Relaxed structures from a DFT study of Al on Ga's site at the perfect basal screw dislocation in GaN (P63mc)

They can include metastable forms and reference structures, such as a clean host or a free molecule. Learned potentials proposed many of the starting structures, and made any amorphous part.

The defect in the dipole's cell (AlGa287N288, charge +2), relaxed in r2SCAN:
576
Lattice="16.6421 -15.5336 1.5917 16.5744 15.5336 -1.592 0 0 12.7345" pbc="T T T"
N 23.269 7.441 -0.687
Ga 10.365 8.082 -0.63
N 12.205 7.448 -0.479
Ga 21.431 8.09 -0.518
N 21.435 10.043 -0.497
Ga 12.205 10.677 -0.491
N 21.431 4.873 -0.408
Ga 12.219 5.499 -0.42
N 17.737 7.457 -0.411
Ga 15.898 8.091 -0.403
N 15.898 10.041 -0.406
Ga 17.738 10.679 -0.4
N 15.904 4.863 -0.317
Ga 17.741 5.508 -0.327
N 17.731 12.63 -0.324
Ga 15.893 13.265 -0.3
N 12.204 2.26 -0.185
Ga 21.405 2.924 -0.247
N 17.724 2.272 -0.138
Ga 15.894 2.915 -0.147
N 15.928 -0.319 0.138
Ga 17.757 0.326 0.113
N 21.447 -0.321 0.202
Ga 12.238 0.315 0.183
N 3.861 2.274 0.208
Ga 29.743 2.908 0.197
N 17.77 -2.903 0.326
Ga 15.931 -2.27 0.302
Ga 23.254 0.346 0.274
N 12.245 -2.917 0.393
Ga 21.465 -2.273 0.419
N 10.427 -0.324 0.379
N 26.005 2.23 0.356
Ga 10.411 -2.272 0.537
N 23.3 -2.895 0.628
Ga 7.604 2.903 0.556
N 7.613 4.852 0.61
Ga 26.051 5.488 0.631
N 10.404 -5.499 0.656
Ga 23.309 -4.85 0.657
N 27.012 -5.503 0.938
Ga 6.699 -4.851 0.938
N 9.431 7.441 0.948
Ga 24.201 8.083 0.884
N 6.689 -2.894 0.965
Ga 24.217 2.898 1.036
N 24.223 4.847 0.982
Ga 9.441 5.489 0.963
Al 27.019 -2.278 1.068
N 20.5 7.459 1.088
Ga 13.133 8.088 1.119
N 13.134 10.039 1.104
Ga 20.503 10.677 1.111
N 28.806 -2.903 1.198
Ga 4.851 -2.273 1.174
N 27.038 -0.381 1.216
N 9.392 2.244 1.241
N 13.146 4.858 1.195
Ga 20.502 5.511 1.185
N 14.973 7.453 1.188
Ga 18.661 8.094 1.174
N 18.663 10.044 1.183
Ga 14.974 10.675 1.187
Ga 6.641 0.348 1.318
N 18.665 4.87 1.271
Ga 14.982 5.503 1.262
N 14.966 12.625 1.273
Ga 18.656 13.266 1.275
N 4.836 -0.32 1.39
Ga 28.838 0.304 1.409
N 20.471 2.272 1.385
Ga 13.137 2.912 1.397
Ga 18.648 2.92 1.432
N 32.534 -0.319 1.455
Ga 1.147 0.327 1.48
N 14.968 2.269 1.46
N 15.001 -13.265 1.725
N 18.687 -0.317 1.73
Ga 15 0.32 1.712
Ga 20.511 0.337 1.746
Ga 18.679 -12.613 1.752
N 13.174 -0.323 1.789
N 28.809 2.252 1.777
Ga 4.792 2.926 1.84
N 18.698 -10.662 1.913
Ga 15.015 -10.032 1.923
N 15.009 -2.909 1.909
Ga 18.694 -2.269 1.909
Ga 26.986 2.904 1.949
N 13.18 -10.678 1.99
Ga 20.535 -10.022 1.999
N 15.009 -8.082 1.996
Ga 18.695 -7.44 2.01
N 18.699 -5.489 2.002
Ga 15.01 -4.861 1.998
N 20.533 -2.903 2.011
Ga 13.171 -2.275 1.959
N 24.295 -0.313 2.017
Ga 9.44 0.315 1.963
N 6.59 2.242 2.024
N 20.535 -8.073 2.096
Ga 13.168 -7.449 2.065
N 13.172 -5.499 2.08
Ga 20.54 -4.856 2.074
N 9.465 -8.094 2.237
N 9.463 -2.906 2.169
Ga 24.257 -2.26 2.226
N 26.996 4.846 2.183
Ga 6.663 5.49 2.192
Ga 24.237 -7.447 2.3
N 24.245 -5.491 2.27
Ga 9.471 -4.859 2.261
N 7.634 -5.494 2.508
Ga 26.082 -4.851 2.515
Ga 7.637 -2.259 2.547
N 23.269 7.441 2.497
N 26.096 -2.896 2.574
N 10.387 4.849 2.594
Ga 23.273 5.487 2.584
Ga 10.364 8.084 2.553
N 12.205 7.45 2.704
Ga 21.431 8.09 2.666
N 21.435 10.043 2.687
Ga 12.209 10.668 2.693
N 3.92 -2.903 2.765
Ga 29.769 -2.276 2.812
N 7.685 -0.312 2.758
Ga 26.057 0.305 2.805
N 23.201 2.239 2.753
Ga 10.378 2.907 2.831
N 21.431 4.873 2.775
Ga 12.219 5.5 2.763
N 17.737 7.457 2.772
Ga 15.897 8.091 2.78
N 15.897 10.041 2.778
Ga 17.737 10.679 2.783
Ga 21.404 2.924 2.937
N 15.904 4.863 2.867
Ga 17.741 5.508 2.857
N 17.731 12.63 2.858
Ga 15.891 13.264 2.881
N 2.075 -0.317 3.046
N 29.781 -0.326 2.986
Ga 3.899 0.337 3.03
N 12.204 2.26 2.999
N 17.725 2.272 3.046
Ga 15.894 2.915 3.037
Ga 31.605 0.319 3.063
N 17.757 -13.26 3.322
Ga 15.926 -12.619 3.331
N 15.928 -0.319 3.321
Ga 17.757 0.326 3.297
N 21.448 -0.321 3.386
Ga 12.238 0.315 3.367
N 3.86 2.273 3.392
Ga 29.743 2.909 3.378
N 15.938 -10.67 3.501
Ga 17.774 -10.026 3.511
N 17.77 -2.903 3.509
Ga 15.931 -2.27 3.486
Ga 23.254 0.347 3.459
N 26.002 2.239 3.535
N 21.464 -10.658 3.593
Ga 12.253 -10.036 3.605
N 17.772 -8.076 3.595
Ga 15.932 -7.444 3.587
N 15.935 -5.493 3.591
Ga 17.774 -4.856 3.585
N 12.245 -2.917 3.577
Ga 21.467 -2.273 3.601
N 10.427 -0.324 3.562
N 12.24 -8.085 3.664
Ga 21.466 -7.443 3.702
N 21.472 -5.489 3.682
Ga 12.243 -4.868 3.677
Ga 10.411 -2.272 3.72
Ga 7.604 2.903 3.74
Ga 10.399 -7.452 3.815
N 10.404 -5.499 3.84
Ga 23.31 -4.85 3.84
N 23.307 -2.893 3.808
N 7.613 4.852 3.794
Ga 26.051 5.488 3.814
N 23.304 -8.09 3.871
N 27.01 -5.496 4.12
Ga 6.699 -4.851 4.121
N 6.689 -2.894 4.149
Ga 9.442 5.49 4.146
N 9.431 7.443 4.131
Ga 24.201 8.084 4.068
Ga 27.02 -2.273 4.233
Ga 24.216 2.9 4.219
N 24.222 4.849 4.166
N 20.5 7.459 4.272
Ga 13.134 8.086 4.304
N 13.136 10.035 4.29
Ga 20.503 10.677 4.295
N 28.852 -2.919 4.384
Ga 4.851 -2.273 4.357
N 27.036 -0.327 4.397
N 9.392 2.245 4.425
N 13.146 4.858 4.379
Ga 14.982 5.503 4.445
Ga 20.502 5.511 4.368
N 14.974 7.452 4.372
Ga 18.661 8.094 4.357
N 18.662 10.044 4.366
Ga 14.975 10.674 4.372
Ga 6.641 0.348 4.502
N 18.664 4.87 4.455
N 14.972 12.624 4.459
Ga 18.656 13.265 4.459
N 4.836 -0.32 4.574
N 32.533 -0.319 4.638
Ga 28.847 0.313 4.592
N 14.968 2.269 4.643
N 20.471 2.272 4.568
Ga 13.137 2.912 4.58
Ga 18.648 2.92 4.616
Ga 1.146 0.326 4.663
N 15.001 -13.265 4.908
Ga 18.679 -12.613 4.936
N 18.687 -0.317 4.914
Ga 15 0.32 4.896
Ga 20.511 0.337 4.929
N 13.174 -0.323 4.973
N 28.812 2.259 4.961
Ga 4.792 2.925 5.023
N 18.698 -10.662 5.097
Ga 15.015 -10.032 5.106
N 15.009 -2.909 5.093
Ga 13.171 -2.275 5.142
Ga 18.695 -2.269 5.092
Ga 9.44 0.315 5.147
Ga 26.987 2.905 5.13
N 13.18 -10.678 5.173
Ga 20.535 -10.022 5.183
N 15.009 -8.081 5.179
Ga 13.168 -7.449 5.248
Ga 18.695 -7.44 5.194
N 18.7 -5.488 5.185
Ga 15.01 -4.861 5.181
N 20.534 -2.902 5.194
N 24.295 -0.313 5.202
N 6.59 2.242 5.207
N 20.536 -8.073 5.279
N 13.172 -5.498 5.263
Ga 20.54 -4.856 5.258
N 9.465 -8.093 5.421
Ga 9.471 -4.859 5.445
N 9.463 -2.906 5.352
Ga 24.249 -2.258 5.414
N 26.996 4.847 5.366
Ga 6.662 5.489 5.376
Ga 24.235 -7.449 5.484
N 24.243 -5.493 5.453
N 7.634 -5.494 5.691
Ga 26.079 -4.858 5.701
Ga 7.637 -2.259 5.73
N 23.269 7.441 5.68
Ga 10.365 8.083 5.738
N 26.072 -2.906 5.789
N 10.387 4.849 5.778
Ga 23.272 5.488 5.768
Ga 21.431 8.09 5.849
N 3.919 -2.903 5.948
N 7.685 -0.312 5.942
N 23.201 2.239 5.937
Ga 12.219 5.499 5.947
N 12.205 7.449 5.888
N 21.435 10.043 5.87
Ga 12.209 10.668 5.877
Ga 29.777 -2.274 6.001
Ga 26.052 0.315 5.996
Ga 10.378 2.907 6.014
N 21.43 4.874 5.959
Ga 17.741 5.508 6.04
N 17.737 7.457 5.956
Ga 15.898 8.091 5.964
N 15.898 10.04 5.962
Ga 17.738 10.679 5.967
N 17.732 12.63 6.043
Ga 21.404 2.924 6.121
N 15.904 4.863 6.05
Ga 15.894 13.264 6.067
N 2.075 -0.317 6.229
N 29.782 -0.324 6.17
Ga 3.899 0.337 6.214
Ga 31.607 0.32 6.247
N 12.203 2.261 6.182
N 17.725 2.272 6.23
Ga 15.894 2.914 6.22
N 17.757 -13.26 6.505
Ga 15.926 -12.619 6.515
N 15.928 -0.319 6.505
Ga 17.758 0.326 6.48
N 21.447 -0.321 6.57
Ga 12.238 0.315 6.55
Ga 23.253 0.348 6.644
N 3.86 2.273 6.575
Ga 29.744 2.912 6.563
N 15.938 -10.67 6.685
Ga 17.774 -10.026 6.694
N 17.771 -2.903 6.693
Ga 15.932 -2.27 6.669
N 10.427 -0.324 6.746
N 26.002 2.243 6.719
N 21.464 -10.658 6.776
Ga 12.253 -10.035 6.788
N 12.24 -8.085 6.847
N 17.772 -8.076 6.779
Ga 15.932 -7.444 6.771
N 15.935 -5.492 6.774
Ga 17.774 -4.855 6.769
N 12.245 -2.917 6.76
Ga 21.464 -2.273 6.787
Ga 21.465 -7.443 6.886
N 21.471 -5.489 6.866
Ga 12.243 -4.867 6.86
Ga 10.411 -2.272 6.904
Ga 7.604 2.903 6.924
Ga 10.399 -7.452 6.999
N 10.404 -5.499 7.024
Ga 23.309 -4.85 7.024
N 23.301 -2.894 6.996
N 7.613 4.852 6.978
Ga 26.051 5.489 6.998
N 23.303 -8.09 7.055
N 27.011 -5.498 7.306
Ga 6.699 -4.851 7.305
N 6.689 -2.894 7.332
N 24.222 4.85 7.35
Ga 9.442 5.49 7.33
N 9.432 7.443 7.316
Ga 24.201 8.084 7.251
Ga 27.02 -2.271 7.427
Ga 24.215 2.902 7.403
Ga 4.851 -2.273 7.541
N 20.5 7.459 7.455
Ga 13.134 8.086 7.488
Ga 18.661 8.094 7.541
N 13.136 10.035 7.474
Ga 20.503 10.677 7.478
N 28.852 -2.918 7.568
N 27.036 -0.325 7.581
N 9.392 2.245 7.609
N 13.146 4.858 7.563
N 18.664 4.87 7.638
Ga 14.982 5.503 7.629
Ga 20.501 5.512 7.552
N 14.974 7.452 7.556
N 18.662 10.044 7.551
Ga 14.975 10.674 7.556
N 14.972 12.624 7.643
Ga 18.655 13.265 7.644
Ga 6.641 0.348 7.685
N 4.836 -0.321 7.757
N 32.534 -0.319 7.822
Ga 1.147 0.327 7.846
Ga 28.847 0.315 7.777
N 14.968 2.269 7.827
N 20.47 2.272 7.752
Ga 13.137 2.912 7.764
Ga 18.648 2.92 7.8
N 15.001 -13.265 8.092
Ga 18.679 -12.613 8.119
N 18.686 -0.317 8.097
Ga 15 0.32 8.079
Ga 20.511 0.337 8.114
N 28.812 2.26 8.145
N 13.174 -0.323 8.156
Ga 4.792 2.926 8.207
N 18.698 -10.662 8.28
Ga 15.016 -10.031 8.29
N 15.009 -2.909 8.276
Ga 13.171 -2.275 8.326
Ga 18.695 -2.269 8.277
Ga 9.44 0.315 8.331
Ga 26.987 2.907 8.314
N 13.18 -10.676 8.357
Ga 20.535 -10.022 8.367
N 15.009 -8.081 8.363
Ga 13.168 -7.448 8.432
Ga 18.695 -7.44 8.378
N 13.172 -5.498 8.447
N 18.699 -5.488 8.369
Ga 15.01 -4.861 8.365
Ga 20.54 -4.856 8.442
N 20.533 -2.902 8.38
N 24.296 -0.313 8.386
N 6.59 2.242 8.391
N 20.536 -8.073 8.463
N 9.463 -2.905 8.536
N 9.465 -8.092 8.604
N 24.243 -5.493 8.637
Ga 9.471 -4.859 8.628
Ga 24.249 -2.258 8.6
N 26.996 4.848 8.55
Ga 6.663 5.49 8.56
Ga 24.235 -7.449 8.668
N 7.634 -5.494 8.875
Ga 26.08 -4.857 8.887
Ga 7.637 -2.259 8.914
N 23.269 7.442 8.864
Ga 10.364 8.086 8.923
N 26.073 -2.905 8.983
N 10.387 4.849 8.961
Ga 23.272 5.489 8.951
Ga 21.431 8.09 9.033
N 3.919 -2.903 9.133
N 7.685 -0.312 9.126
N 23.2 2.239 9.12
N 21.43 4.874 9.142
Ga 12.218 5.501 9.131
N 12.205 7.451 9.073
N 17.737 7.457 9.14
Ga 15.897 8.091 9.148
N 15.897 10.041 9.146
N 21.435 10.043 9.054
Ga 12.21 10.668 9.06
Ga 29.777 -2.273 9.186
Ga 26.053 0.315 9.183
Ga 10.378 2.907 9.198
N 15.904 4.863 9.234
Ga 17.741 5.508 9.224
Ga 17.737 10.679 9.151
N 17.73 12.63 9.228
Ga 21.404 2.924 9.304
Ga 15.891 13.264 9.253
N 2.075 -0.317 9.414
N 29.783 -0.323 9.353
Ga 3.899 0.337 9.398
Ga 31.608 0.321 9.431
N 12.203 2.26 9.366
N 17.724 2.272 9.413
Ga 15.894 2.915 9.404
N 17.757 -13.26 9.689
Ga 15.926 -12.619 9.699
N 15.928 -0.319 9.688
Ga 12.238 0.315 9.734
Ga 17.757 0.326 9.664
Ga 29.744 2.912 9.747
N 21.448 -0.321 9.754
Ga 23.254 0.347 9.828
N 3.86 2.274 9.759
N 15.938 -10.67 9.868
Ga 17.774 -10.026 9.878
N 12.245 -2.917 9.944
N 17.77 -2.903 9.876
Ga 15.931 -2.27 9.853
N 10.427 -0.324 9.93
N 26.002 2.243 9.903
N 21.464 -10.658 9.96
Ga 12.253 -10.034 9.972
N 12.24 -8.084 10.031
N 17.772 -8.076 9.963
Ga 15.932 -7.443 9.955
N 15.935 -5.492 9.958
N 21.472 -5.489 10.05
Ga 12.243 -4.868 10.044
Ga 17.774 -4.855 9.953
Ga 21.466 -2.273 9.972
Ga 21.466 -7.443 10.07
Ga 10.411 -2.272 10.088
Ga 7.604 2.903 10.107
N 23.304 -8.089 10.239
Ga 10.399 -7.452 10.183
N 10.404 -5.499 10.207
Ga 23.31 -4.849 10.208
N 23.304 -2.894 10.183
N 7.613 4.852 10.161
Ga 26.051 5.488 10.182
Ga 24.201 8.083 10.435
N 27.01 -5.494 10.493
Ga 6.699 -4.851 10.489
N 6.689 -2.894 10.516
N 24.222 4.85 10.533
Ga 9.441 5.489 10.513
N 9.431 7.441 10.499
Ga 27.02 -2.271 10.621
Ga 24.216 2.901 10.586
N 20.5 7.459 10.639
Ga 4.851 -2.273 10.725
N 13.146 4.858 10.746
Ga 20.502 5.511 10.736
N 14.973 7.453 10.74
Ga 13.133 8.088 10.673
Ga 18.661 8.094 10.725
N 13.134 10.038 10.66
N 18.662 10.044 10.734
Ga 14.973 10.674 10.74
Ga 20.503 10.677 10.662
N 28.853 -2.918 10.751
N 27.038 -0.324 10.765
N 9.392 2.244 10.792
N 18.664 4.87 10.822
Ga 14.982 5.503 10.813
N 14.965 12.625 10.83
Ga 18.656 13.266 10.827
N 4.836 -0.32 10.941
Ga 6.641 0.348 10.869
N 20.471 2.272 10.936
Ga 13.137 2.912 10.948
N 32.533 -0.319 11.006
Ga 1.146 0.326 11.031
Ga 28.849 0.315 10.96
N 14.968 2.269 11.011
Ga 18.648 2.92 10.983
N 15.001 -13.265 11.275
Ga 18.679 -12.613 11.303
N 13.174 -0.323 11.34
N 18.686 -0.317 11.281
Ga 15 0.32 11.263
Ga 20.51 0.337 11.297
N 28.812 2.259 11.328
Ga 4.792 2.926 11.391
N 13.18 -10.676 11.54
N 18.698 -10.662 11.464
Ga 15.016 -10.031 11.474
N 15.009 -8.081 11.547
Ga 15.01 -4.861 11.548
N 15.009 -2.909 11.46
Ga 13.171 -2.275 11.51
Ga 18.694 -2.269 11.46
Ga 9.44 0.315 11.514
Ga 26.985 2.901 11.5
Ga 20.534 -10.022 11.55
N 20.535 -8.073 11.647
Ga 13.168 -7.449 11.616
Ga 18.695 -7.44 11.561
N 13.172 -5.499 11.631
N 18.699 -5.489 11.553
Ga 20.539 -4.856 11.625
N 20.532 -2.903 11.563
N 24.298 -0.316 11.569
N 6.59 2.242 11.575
N 9.463 -2.906 11.72
N 26.995 4.844 11.735
Ga 6.663 5.49 11.743
N 9.465 -8.093 11.788
N 24.247 -5.488 11.821
Ga 9.471 -4.859 11.812
Ga 24.259 -2.26 11.787
Ga 24.237 -7.446 11.852
N 7.634 -5.494 12.059
Ga 26.083 -4.846 12.074
Ga 7.637 -2.259 12.098
N 10.387 4.848 12.145
Ga 23.272 5.487 12.135
N 26.094 -2.887 12.204
N 3.92 -2.903 12.316
N 7.685 -0.312 12.309
N 23.202 2.239 12.303
Ga 29.768 -2.274 12.375
Ga 26.058 0.301 12.374
Ga 10.378 2.906 12.381
N 29.782 -0.323 12.538
N 2.075 -0.317 12.597
Ga 3.899 0.337 12.581
Ga 31.606 0.32 12.615
N 17.757 -13.26 12.873
Ga 15.926 -12.619 12.883
N 15.938 -10.67 13.052
N 21.464 -10.657 13.143
Ga 17.774 -10.026 13.062
N 17.772 -8.076 13.146
Ga 15.932 -7.444 13.139
N 15.935 -5.493 13.142
Ga 17.774 -4.856 13.136
Ga 12.252 -10.037 13.156
N 12.24 -8.086 13.215
N 21.471 -5.49 13.233
Ga 12.243 -4.868 13.228
Ga 21.466 -7.443 13.253
N 23.304 -8.089 13.422
Ga 10.399 -7.452 13.366
